Relaxed structures: Sr2AlNbO6

In Sr2AlNbO6, one Al atom in 4 was replaced by Zn or Ge. All runs used one cell of 40 atoms, in which the atoms and the lattice relaxed.

Sr2AlNbO6 (Fm-3m), relaxed in optB88-vdW (VASP):
{"group": "Fm-3m", "cell": {"a": 7.851}, "sites": [["Al", "4a", 0, 0, 0], ["Nb", "4b", 0, 0, 0.5], ["O", "24e", 0, 0, 0.2442], ["Sr", "8c", 0.25, 0.25, 0.25]]}

Zn substituting for Al in Sr2AlNbO6 (Fm-3m), 1 in 4, spin-polarized, relaxed in r2SCAN (our DFT code):
40
Lattice="-0.0045 7.8248 -0.0044 7.8252 -0.0045 -0.0045 0.0045 0.0044 -7.8246" pbc="T T T"
O 1.999 3.808 -7.795
O 3.81 5.831 -7.8
O 7.716 1.976 -7.716
O 5.849 7.707 -7.723
Sr 1.959 1.954 -5.879
Sr 5.857 1.961 -5.869
O 3.955 3.874 -5.91
Sr 1.969 5.852 -5.872
Sr 5.864 5.856 -5.865
O 0.12 7.706 -5.857
O 3.813 0.039 -5.84
O 7.793 4.019 -5.844
O 5.837 0.031 -4.029
O 0.042 1.993 -4.029
O 1.928 3.948 -3.959
O 3.95 5.897 -3.963
O 3.881 1.923 -3.884
Al 0.003 3.912 -3.921
Nb 3.915 3.91 -3.923
O 5.902 3.872 -3.888
Nb 0.001 7.825 -3.923
Al 3.913 7.822 -3.926
O 7.789 5.827 -3.818
O 1.994 7.789 -3.817
O 7.711 0.114 -1.99
Sr 1.967 1.964 -1.981
Sr 5.861 1.969 -1.974
O 0.038 3.801 -2.002
Sr 1.974 5.859 -1.978
Sr 5.872 5.866 -1.968
O 4.018 7.781 -2.007
O 3.876 3.946 -1.937
O 1.981 0.114 -0.124
O 5.832 4.012 -0.051
O 0.115 5.844 -0.131
O 4.021 1.989 -0.047
Nb 0.001 3.91 -0.009
Al 3.913 3.908 -0.011
Zn -0.002 7.823 -0.011
Nb 3.911 7.82 -0.013

Zn substituting for Al in Sr2AlNbO6 (Fm-3m), 1 in 4, spin-polarized, relaxed in PBEsol (our DFT code):
40
Lattice="-0.0088 7.7986 -0.0086 7.8003 -0.0088 -0.0089 0.0089 0.0086 -7.799" pbc="T T T"
O 1.993 3.754 -7.756
O 3.754 5.815 -7.763
O 5.829 7.633 -7.66
O 7.648 1.971 -7.645
Sr 1.947 1.941 -5.871
O 3.959 3.845 -5.895
Sr 1.969 5.824 -5.856
O 3.762 0.06 -5.825
Sr 5.83 1.955 -5.849
O 7.756 4.051 -5.833
Sr 5.845 5.832 -5.843
O 0.164 7.635 -5.84
O 5.822 0.046 -4.062
O 0.062 1.987 -4.063
O 1.922 3.954 -3.963
O 3.952 5.877 -3.975
O 3.854 1.917 -3.855
O 5.883 3.839 -3.867
Al 0.003 3.901 -3.91
Nb 3.903 3.897 -3.915
Nb -0.002 7.801 -3.915
Al 3.899 7.796 -3.919
O 7.744 5.807 -3.767
O 1.984 7.748 -3.767
O 7.642 0.159 -1.989
Sr 1.961 1.962 -1.987
Sr 5.837 1.969 -1.973
O 0.05 3.743 -1.997
Sr 1.976 5.839 -1.981
Sr 5.859 5.853 -1.959
O 4.044 7.734 -2.005
O 3.847 3.949 -1.935
O 1.977 0.161 -0.169
O 0.158 5.823 -0.184
O 4.052 1.979 -0.066
O 5.813 4.04 -0.073
Nb -0.002 3.897 -0.011
Al 3.899 3.893 -0.015
Zn -0.006 7.796 -0.015
Nb 3.894 7.792 -0.02

Ge substituting for Al in Sr2AlNbO6 (Fm-3m), 1 in 4, spin-polarized, relaxed in r2SCAN (our DFT code):
{"group": "Pm-3m", "cell": {"a": 7.8}, "sites": [["Al", "3c", 0, 0.5, 0.5], ["Ge", "1a", 0, 0, 0], ["Nb", "1b", 0.5, 0.5, 0.5], ["Nb", "3d", 0, 0, 0.5], ["O", "6e", 0, 0, 0.2417], ["O", "6f", 0.2447, 0.5, 0.5], ["O", "12h", 0, 0.2546, 0.5], ["Sr", "8g", 0.2526, 0.2526, 0.2526]]}

Ge substituting for Al in Sr2AlNbO6 (Fm-3m), 1 in 4, spin-polarized, relaxed in PBEsol (our DFT code):
{"group": "Pm-3m", "cell": {"a": 7.777}, "sites": [["Al", "3c", 0, 0.5, 0.5], ["Ge", "1a", 0, 0, 0], ["Nb", "1b", 0.5, 0.5, 0.5], ["Nb", "3d", 0, 0, 0.5], ["O", "6e", 0, 0, 0.2424], ["O", "6f", 0.2448, 0.5, 0.5], ["O", "12h", 0, 0.2546, 0.5], ["Sr", "8g", 0.2529, 0.2529, 0.2529]]}

Ge substituting for Al in Sr2AlNbO6 (Fm-3m), 1 in 4, spin-polarized, relaxed in optB88-vdW (VASP):
{"group": "Pm-3m", "cell": {"a": 7.872}, "sites": [["Al", "3c", 0, 0.5, 0.5], ["Ge", "1a", 0, 0, 0], ["Nb", "1b", 0.5, 0.5, 0.5], ["Nb", "3d", 0, 0, 0.5], ["O", "6e", 0, 0, 0.2421], ["O", "6f", 0.2435, 0.5, 0.5], ["O", "12h", 0, 0.256, 0.5], ["Sr", "8g", 0.2529, 0.2529, 0.2529]]}
